Relaxed structures from a DFT study of randomly placed Si atoms on Ni sites in Ni2Si (Pnma); 12.0 per 100 lattice sites, or 18% of the Ni sites

They can include metastable forms, forms that only their symmetry keeps from distorting, and reference structures, such as a clean host or a free molecule. Many lattices were held, and may come from another functional. Learned potentials proposed many of the starting structures, and made any amorphous part.

A periodic cell (105 Ni and 87 Si atoms), relaxed in PBEsol with the lattice free:
192
Lattice="-9.811 -3.6267 -7.4367 -9.8796 3.8012 7.4418 -0.0971 10.9246 -7.3245" pbc="T T T"
Ni -9.571 6.365 -13.033
Si -13.321 8.24 -11.902
Si -8.344 8.221 -11.823
Ni -10.598 8.233 -11.659
Ni -10.804 4.626 -11.302
Ni -5.944 8.324 -11.344
Ni -9.135 6.401 -10.487
Si -11.655 6.662 -10.468
Si -6.719 6.441 -10.345
Ni -7.88 4.392 -9.506
Ni -12.533 4.708 -9.421
Ni -7.8 8.168 -9.194
Ni -12.942 8.318 -9.182
Si -10.237 4.68 -9.096
Ni -15.524 8.306 -9.089
Ni -10.091 1.023 -8.971
Ni -10.44 8.233 -9.004
Ni -5.146 8.244 -8.909
Si -8.916 6.414 -8.156
Si -8.95 9.988 -8.245
Si -9.055 -1.037 -8.105
Si -14.292 9.952 -8.071
Si -11.786 10.066 -8.096
Si -8.945 2.852 -8.039
Ni -6.472 6.271 -7.983
Si -14.261 6.691 -8.027
Si -11.824 6.512 -7.946
Si -4.105 10.032 -7.863
Ni -6.569 2.872 -7.781
Ni -11.322 2.981 -7.788
Ni -1.733 9.95 -7.813
Ni -6.639 9.925 -7.671
Ni -16.63 10.14 -7.741
Ni -8.244 0.926 -7.031
Ni -13.272 4.74 -6.973
Ni -13.227 1.166 -6.864
Ni -8.132 4.659 -6.861
Ni -3.26 8.084 -6.901
Ni -18.323 8.252 -6.84
Si -7.836 8.135 -6.741
Si -10.416 8.172 -6.705
Ni -12.95 8.373 -6.692
Si -10.735 -2.733 -6.635
Si -10.851 1.03 -6.578
Si -15.748 4.723 -6.646
Si -5.82 4.583 -6.451
Si -5.497 8.215 -6.525
Si -15.968 8.329 -6.469
Si -5.968 0.929 -6.436
Si -10.577 4.721 -6.429
Si -1.051 8.207 -6.228
Ni -9.588 -0.828 -5.825
Ni -9.555 2.763 -5.75
Ni -14.548 6.597 -5.706
Ni -14.583 10.009 -5.669
Si -12.2 10.363 -5.726
Ni -4.606 2.788 -5.646
Si -14.298 2.905 -5.646
Ni -11.724 6.527 -5.6
Ni -9.148 6.56 -5.63
Si -9.329 10.067 -5.62
Ni -4.637 10.057 -5.558
Si -4.241 6.339 -5.535
Ni -12.057 -0.884 -5.375
Ni -6.606 6.526 -5.449
Ni -7.12 -0.843 -5.332
Ni -12.04 2.953 -5.344
Ni -2.207 10.072 -5.338
Ni -7.121 2.816 -5.202
Ni -17.073 6.488 -5.233
Ni -7.09 9.941 -5.173
Ni -17.024 10.228 -5.213
Ni -1.686 6.132 -5.117
Si -8.381 0.979 -4.588
Si -13.089 4.934 -4.61
Si -13.621 11.881 -4.573
Si -13.186 0.919 -4.494
Si -17.788 4.413 -4.527
Si -8.137 4.769 -4.529
Ni -11.022 8.743 -4.545
Si -13.395 8.27 -4.385
Si -18.265 8.428 -4.414
Si -3.363 8.418 -4.301
Si -11.078 12.135 -4.251
Ni -10.758 0.956 -4.218
Si -3.186 4.393 -4.214
Ni -15.457 4.621 -4.236
Si -8.088 7.992 -4.158
Si -8.082 11.929 -4.25
Ni -15.519 0.989 -4.118
Ni -5.651 4.662 -4.107
Ni -10.623 4.79 -4.15
Ni -5.799 11.924 -4.129
Ni -5.892 0.915 -4.036
Ni -15.804 8.316 -4.008
Ni -5.685 8.299 -3.933
Ni -19.008 6.277 -3.542
Ni -13.754 2.926 -3.354
Ni -8.971 9.978 -3.384
Ni -13.928 -0.864 -3.293
Ni -9.052 -0.851 -3.262
Ni -3.883 6.423 -3.305
Si -11.521 -1.043 -3.193
Ni -8.912 2.948 -3.215
Si -11.51 6.737 -3.193
Si -4.285 -0.931 -3.059
Si -11.395 2.907 -3.137
Ni -14.056 6.416 -3.121
Ni -14.149 10.11 -3.122
Ni -4.296 2.815 -3.019
Ni -9.07 6.26 -2.955
Si -16.489 6.37 -2.983
Ni -4.261 10.161 -3.027
Si -16.182 2.808 -2.886
Si -6.527 2.794 -2.869
Si -6.717 -0.879 -2.772
Si -6.281 6.471 -2.804
Si -6.601 10.12 -2.766
Si -1.587 6.288 -2.713
Si -11.702 9.939 -2.73
Si -1.595 2.807 -2.548
Ni -12.62 12.019 -2.326
Si -10.123 0.899 -2.055
Ni -17.593 1.012 -2.091
Ni -12.504 0.999 -2.116
Ni -2.89 1.004 -2.106
Ni -7.759 0.998 -2.046
Si -12.89 4.719 -1.957
Ni -7.729 8.229 -1.958
Ni -8.328 12.167 -1.957
Ni -10.346 8.277 -1.852
Si -17.696 4.615 -1.849
Ni -2.849 4.576 -1.839
Si -7.772 4.669 -1.826
Ni -13.007 8.227 -1.807
Si -15.356 8.369 -1.759
Ni -5.242 0.796 -1.555
Ni -15.14 0.954 -1.62
Ni -5.354 4.651 -1.551
Ni -15.35 4.791 -1.627
Ni -10.345 4.279 -1.549
Ni -5.235 8.291 -1.418
Si -10.518 11.98 -1.363
Si -8.989 10.022 -1.06
Si -14.179 2.838 -0.939
Si -3.924 6.484 -0.925
Si -8.839 2.64 -0.782
Ni -11.627 6.288 -0.774
Si -13.815 10.158 -0.8
Si -4.006 2.802 -0.717
Si -9.133 6.503 -0.675
Ni -6.764 6.412 -0.554
Si -14.115 6.647 -0.578
Si -11.745 2.669 -0.519
Ni -16.516 2.9 -0.49
Ni -6.519 2.707 -0.442
Si -9.139 13.912 -0.421
Ni -1.619 2.787 -0.296
Ni -11.369 10.132 -0.295
Ni -6.799 10.161 -0.34
Ni -13.524 1.006 0.299
Ni -13.586 4.669 0.335
Si -10.367 0.988 0.499
Ni -3.262 0.956 0.456
Ni -8.253 4.561 0.488
Si -10.688 8.094 0.507
Ni -8.274 8.29 0.523
Ni -8.064 0.849 0.599
Ni -18.001 1.124 0.588
Si -10.564 4.693 0.736
Si -5.755 0.902 0.848
Si -5.84 4.599 0.774
Ni -13.047 8.44 0.777
Si -15.744 1.1 0.952
Ni -4.608 2.8 1.538
Si -12.192 6.351 1.507
Si -9.42 10.019 1.549
Ni -9.409 6.471 1.844
Si -9.199 2.821 1.862
Si -12.083 3.137 1.893
Ni -6.726 6.407 1.906
Ni -6.964 2.859 2.048
Ni -14.391 2.951 2.019
Si -8.088 4.863 2.995
Si -13.479 4.899 3.067
Ni -11.17 5.051 3.161
Si -10.535 7.999 3.177
Si -9.202 3.096 4.29
Ni -9.12 6.592 4.379
Si -6.457 2.815 4.562
Si -11.558 3.123 4.564
Ni -10.283 4.664 5.774

A periodic cell (105 Ni and 87 Si atoms), relaxed in PBEsol with the lattice free:
192
Lattice="4.8815 -10.6463 0.0425 10.003 7.2052 -0.0541 -0.0272 -0.0674 14.9612" pbc="T T T"
Si 1.915 -2.528 0.404
Ni 1.613 0.929 0.448
Ni 6.49 1.103 0.412
Si 6.819 -6.211 0.543
Ni 6.672 -2.653 0.524
Ni 11.52 1.058 0.548
Ni 6.675 4.449 0.545
Ni 11.58 -2.524 0.579
Si 8.893 0.959 0.563
Si 9.036 4.669 0.557
Si 4.059 -6.38 0.661
Si 9.238 -6.076 0.697
Si 9.05 -2.643 0.728
Si 4.38 -2.523 0.651
Si 4.048 0.88 0.663
Si 14.114 -2.555 0.897
Ni 5.425 -4.61 1.544
Ni 10.362 -4.332 1.747
Ni 0.588 -0.97 1.729
Ni 5.507 -0.789 1.67
Si 10.37 2.789 1.65
Si 5.487 2.712 1.788
Ni 5.516 -7.921 1.926
Ni 8.049 -7.823 1.933
Si 3.158 -4.411 1.944
Ni 12.909 -4.372 1.95
Ni 3.049 -0.996 1.871
Si 10.48 -0.775 1.947
Ni 7.88 -4.384 2.038
Ni 8.108 -0.783 2.018
Ni 12.896 -0.792 1.975
Ni 7.873 2.606 2.1
Si 1.882 0.876 2.73
Si 6.537 -2.607 2.839
Si 11.701 -2.661 2.943
Si 1.806 -2.703 2.995
Si 6.593 0.754 2.989
Si 11.81 1.028 2.952
Ni 9.379 4.462 2.968
Si 6.734 4.648 2.966
Si 6.73 -6.191 3.059
Ni 4.219 0.88 3.124
Ni 4.191 -6.168 3.2
Ni 4.182 -2.745 3.238
Si 9.24 1.012 3.168
Ni 9.252 -6.132 3.327
Ni 14.185 -2.642 3.251
Ni 9.366 -2.499 3.266
Ni 5.825 -4.408 4.15
Ni 5.955 2.671 4.058
Si 0.625 -0.91 4.211
Ni 10.716 2.676 4.152
Si 5.568 -8.005 4.3
Si 8.151 -4.341 4.308
Ni 5.708 -0.928 4.258
Si 13.09 -0.834 4.323
Si 8.274 -8.06 4.435
Si 13.079 -4.465 4.383
Si 8.035 -0.897 4.372
Ni 10.705 -4.144 4.489
Si 3.43 -0.913 4.488
Si 8.244 2.956 4.504
Si 3.584 -4.461 4.768
Ni 10.833 -1.084 4.968
Ni 1.937 0.798 5.153
Ni 2.07 -2.691 5.302
Ni 6.94 -6.298 5.448
Ni 7.026 -2.673 5.487
Si 11.871 1.052 5.507
Ni 9.51 4.664 5.516
Si 9.383 -6.135 5.601
Si 9.304 0.821 5.613
Ni 6.994 0.872 5.647
Ni 6.842 4.539 5.556
Ni 4.342 -6.486 5.741
Si 9.275 -2.645 5.716
Ni 4.486 0.925 5.663
Ni 4.404 -9.501 5.77
Si 12.084 -2.757 5.865
Ni 4.575 -2.722 5.879
Si 5.875 2.691 6.594
Si 10.815 2.978 6.571
Si 5.822 -4.537 6.676
Si 5.715 -0.902 6.657
Si 5.91 -7.912 6.838
Si 0.855 -0.965 6.762
Ni 3.166 -0.943 6.81
Ni 8.259 -4.465 6.88
Ni 12.691 -0.699 6.865
Ni 8.472 2.604 6.873
Ni 8.377 -7.864 7.021
Si 10.718 -4.497 7.008
Ni 13.373 -4.305 7.095
Ni 8.102 -0.898 7.141
Ni 3.441 -4.533 7.165
Si 10.45 -0.947 7.281
Ni 1.752 0.885 7.81
Ni 1.786 -2.694 8.021
Ni 6.572 -2.716 7.999
Si 14.139 -2.316 7.99
Si 4.076 0.736 8.012
Si 6.894 0.917 8.023
Si 11.843 1.138 8.034
Ni 6.792 -6.206 8.131
Ni 6.843 4.382 8.078
Si 9.254 4.392 8.078
Ni 11.625 -2.716 8.169
Si 4.307 -6.395 8.271
Si 9.161 -6.084 8.302
Si 8.984 -2.767 8.338
Si 4.138 -2.595 8.311
Si 9.228 0.675 8.608
Ni 10.363 2.618 8.928
Ni 5.379 2.524 8.983
Ni 10.294 6.393 9.041
Ni 5.24 -4.479 9.12
Ni 5.517 -0.633 9.085
Ni 5.546 -8.09 9.295
Si 12.838 -4.486 9.321
Si 7.88 -8.006 9.371
Ni 10.42 -4.523 9.421
Ni 2.927 -0.895 9.403
Ni 12.915 -0.813 9.399
Ni 7.919 2.501 9.446
Ni 2.734 -4.479 9.642
Ni 7.84 -4.435 9.725
Ni 10.387 -1.105 9.716
Ni 7.865 -1.151 9.765
Si 6.237 -2.696 10.339
Si 1.506 -2.571 10.371
Si 14.269 -2.459 10.478
Si 1.788 0.767 10.486
Si 11.635 0.902 10.516
Si 6.764 4.275 10.476
Ni 9.121 4.512 10.534
Si 6.46 -6.236 10.559
Si 11.76 -2.709 10.584
Ni 4.087 0.977 10.585
Si 6.546 0.972 10.591
Ni 4.135 -6.245 10.685
Si 9.211 -6.065 10.82
Si 9.21 -2.845 10.804
Ni 3.955 -2.675 10.764
Ni 9.098 0.809 10.884
Ni 10.787 2.767 11.501
Ni 5.658 -0.88 11.631
Ni 0.43 -0.811 11.644
Ni 5.478 2.754 11.629
Ni 5.597 -4.441 11.702
Ni 5.546 -8.051 11.787
Ni 10.648 -4.398 11.876
Si 12.998 -4.527 12.006
Si 3.315 -0.835 11.967
Si 10.501 -0.796 11.97
Si 13.175 -0.629 11.968
Si 8.455 2.721 12.003
Si 8.036 -8.035 12.14
Si 3.218 -4.497 12.057
Si 7.981 -0.887 12.12
Si 7.936 -4.462 12.191
Ni 7.029 1.052 12.849
Ni 1.947 -2.631 12.865
Ni 11.871 -2.461 12.893
Ni 1.863 0.804 12.912
Ni 6.992 4.363 12.886
Ni 6.803 -2.657 12.979
Si 14.275 -2.582 13.006
Ni 11.853 0.939 12.981
Ni 6.766 -6.276 13.117
Ni 9.31 -2.611 13.127
Ni 9.31 -6.14 13.165
Ni 4.404 -2.668 13.235
Ni 4.541 0.89 13.217
Ni 9.484 4.544 13.157
Ni 4.324 -6.205 13.288
Ni 9.454 0.824 13.325
Si 10.7 2.739 13.937
Si 5.759 2.75 13.987
Si 5.652 -4.413 14.102
Si 0.714 -0.894 14.122
Si 5.739 -0.879 14.134
Si 5.618 -8.043 14.207
Si 10.722 -4.381 14.223
Ni 13.137 -4.203 14.344
Ni 3.121 -0.874 14.315
Ni 8.098 -7.978 14.445
Ni 13.19 -0.99 14.385
Si 10.659 -0.89 14.366
Ni 8.21 2.758 14.405
Ni 8.102 -4.473 14.49
Ni 8.045 -0.934 14.463
Ni 3.137 -4.428 14.6

A periodic cell (105 Ni and 87 Si atoms), relaxed in PBEsol with the lattice free:
192
Lattice="-9.955 -7.1342 -0.1022 -9.9691 7.1541 -0.05 -0.1081 -0.0462 -14.9881" pbc="T T T"
Ni -13.471 4.62 -14.688
Ni -8.324 -2.785 -14.585
Ni -13.285 -2.743 -14.594
Si -15.66 -2.744 -14.506
Si -8.066 0.606 -14.529
Ni -18.29 0.737 -14.517
Si -13.195 0.876 -14.483
Ni -3.3 1.056 -14.41
Si -5.61 0.956 -14.298
Si -6.007 -2.801 -14.208
Ni -8.56 4.125 -14.151
Si -11.054 4.502 -14.176
Si -10.863 -6.23 -14.106
Si -10.906 -2.616 -14.132
Si -10.788 0.864 -14.107
Si -16.029 0.878 -13.962
Ni -14.514 -0.759 -13.451
Ni -9.612 -4.474 -13.436
Ni -9.448 -0.86 -13.363
Ni -14.616 2.62 -13.384
Ni -9.684 6.159 -13.251
Ni -17.02 -1.146 -13.235
Si -4.553 -0.928 -13.214
Ni -6.858 -0.838 -13.178
Ni -12.153 2.605 -13.22
Ni -12.055 -0.817 -13.051
Ni -11.981 -4.426 -13.022
Ni -2.289 -0.891 -13.014
Si -7.032 2.7 -12.962
Ni -4.578 2.816 -12.94
Ni -7.191 -4.486 -12.846
Si -9.86 2.743 -12.835
Si -18.395 0.774 -12.17
Si -13.091 -2.651 -12.142
Si -8.33 -2.574 -12.132
Si -13.373 4.289 -12.075
Si -15.619 -2.473 -11.981
Si -13.428 0.915 -11.95
Si -3.246 1.013 -12.011
Si -8.366 0.827 -11.902
Ni -10.819 -6.28 -11.767
Ni -5.802 -2.659 -11.779
Ni -10.695 -2.624 -11.817
Ni -5.913 1.065 -11.767
Si -8.455 4.521 -11.809
Ni -15.943 0.752 -11.694
Ni -10.889 0.918 -11.728
Ni -11.063 4.455 -11.692
Ni -9.089 -4.445 -10.967
Ni -4.152 -0.814 -10.951
Ni -14.166 -1.006 -10.925
Ni -14.347 2.655 -10.789
Ni -9.239 -0.867 -10.748
Si -6.686 -0.83 -10.742
Ni -9.323 6.243 -10.695
Si -11.399 -4.421 -10.55
Ni -9.287 2.631 -10.645
Si -4.489 2.607 -10.595
Si -6.627 -4.466 -10.524
Si -11.642 -0.969 -10.501
Si -16.814 -0.962 -10.44
Si -1.691 -0.824 -10.299
Si -11.653 2.648 -10.329
Si -6.948 2.557 -10.224
Ni -7.791 -2.623 -9.763
Ni -17.833 0.922 -9.763
Ni -12.901 4.476 -9.823
Ni -12.992 -2.887 -9.721
Ni -12.946 0.844 -9.7
Ni -15.552 -2.779 -9.613
Ni -2.985 1.105 -9.633
Ni -10.363 -6.19 -9.286
Ni -10.329 -2.707 -9.295
Ni -5.535 0.655 -9.276
Ni -15.355 0.801 -9.273
Ni -8.117 4.377 -9.302
Ni -5.323 -2.492 -9.187
Ni -10.589 0.826 -9.24
Ni -8.093 0.84 -9.181
Ni -10.576 4.483 -9.159
Si -14.152 -1.065 -8.598
Si -9.039 -4.462 -8.527
Si -14.135 2.631 -8.478
Si -3.912 -0.768 -8.427
Si -9.198 6.274 -8.385
Si -6.865 -0.998 -8.251
Si -9.407 -0.862 -8.313
Si -9.514 2.612 -8.33
Ni -6.726 -4.385 -8.208
Ni -11.713 -4.427 -8.131
Ni -16.703 -1.012 -8.105
Ni -11.825 -0.987 -8.145
Si -4.124 2.665 -8.091
Ni -11.852 2.571 -7.967
Ni -1.648 -0.845 -7.881
Ni -6.544 2.569 -7.917
Ni -13.346 4.474 -7.359
Ni -8.38 -2.622 -7.267
Ni -18.276 0.893 -7.209
Ni -13.409 0.662 -7.138
Si -15.812 1.005 -7.065
Si -15.623 -2.73 -6.967
Si -10.79 -2.709 -6.985
Ni -13.266 -2.625 -7.023
Ni -3.136 0.935 -6.964
Si -8.204 4.166 -7.006
Si -10.695 -6.143 -6.944
Si -8.112 1.003 -6.863
Si -5.717 -2.738 -6.836
Si -5.538 0.856 -6.776
Si -11.046 0.754 -6.741
Si -11.056 4.427 -6.746
Ni -6.904 -0.824 -5.959
Ni -9.625 2.514 -5.959
Ni -14.459 2.613 -6.023
Ni -9.368 5.966 -6.032
Ni -4.38 -0.903 -5.913
Si -16.99 -0.837 -5.871
Ni -9.474 -4.433 -5.784
Ni -9.422 -0.762 -5.838
Ni -6.97 -4.474 -5.711
Si -14.333 -0.916 -5.742
Ni -4.585 2.692 -5.747
Ni -11.935 -1.127 -5.493
Ni -12.067 2.649 -5.496
Ni -11.95 -4.41 -5.435
Ni -7.171 2.713 -5.4
Ni -1.882 -0.608 -5.342
Si -8.045 -2.608 -4.952
Si -13.269 4.511 -4.991
Si -18.161 1.033 -4.715
Ni -15.73 0.768 -4.616
Si -13.232 0.924 -4.61
Si -3.518 0.919 -4.589
Si -13.386 -2.802 -4.481
Si -10.524 -2.73 -4.497
Ni -5.703 -2.587 -4.527
Ni -15.791 -2.495 -4.548
Si -8.343 4.526 -4.463
Si -10.594 -6.015 -4.385
Ni -10.69 4.471 -4.395
Si -8.262 0.733 -4.339
Ni -5.832 0.813 -4.344
Ni -10.678 0.773 -4.242
Ni -14.029 2.787 -3.481
Ni -9.34 6.471 -3.506
Si -6.558 -4.418 -3.419
Ni -4.11 -1.033 -3.388
Ni -8.996 -1.367 -3.268
Ni -14.362 -0.79 -3.299
Si -11.685 2.643 -3.272
Ni -9.073 2.718 -3.3
Ni -8.964 -4.263 -3.244
Si -16.882 -0.962 -3.211
Si -12.014 -0.799 -3.159
Ni -4.412 2.641 -3.189
Si -6.581 -0.902 -3.09
Si -1.777 -0.871 -3.076
Si -12.019 -4.568 -2.994
Si -6.729 2.57 -3.036
Ni -13.031 -2.616 -2.138
Ni -17.923 0.794 -2.074
Si -15.521 0.961 -2.097
Si -13.092 4.422 -2.063
Si -10.459 4.461 -2.059
Ni -10.589 -6.196 -2.04
Ni -5.52 -2.833 -1.997
Si -10.696 -2.641 -2.021
Si -7.793 -2.859 -1.861
Ni -15.734 -2.647 -1.882
Ni -8.283 0.784 -1.876
Ni -3.134 0.754 -1.948
Si -10.63 0.875 -1.92
Ni -13.192 0.969 -1.823
Ni -5.634 0.995 -1.694
Si -8.069 4.27 -1.583
Si -4.504 -0.876 -1.014
Si -14.178 -0.967 -0.874
Si -4.071 2.707 -0.867
Si -9.124 -4.67 -0.779
Si -9.286 -1.043 -0.801
Ni -11.652 2.873 -0.821
Ni -6.779 -1.042 -0.73
Ni -11.669 -0.801 -0.65
Si -14.29 2.717 -0.742
Si -9.438 6.333 -0.73
Ni -11.435 -4.306 -0.602
Si -16.827 -0.8 -0.622
Ni -6.604 -4.639 -0.479
Si -2.028 -0.635 -0.475
Si -9.346 2.485 -0.494
Ni -6.883 2.617 -0.304
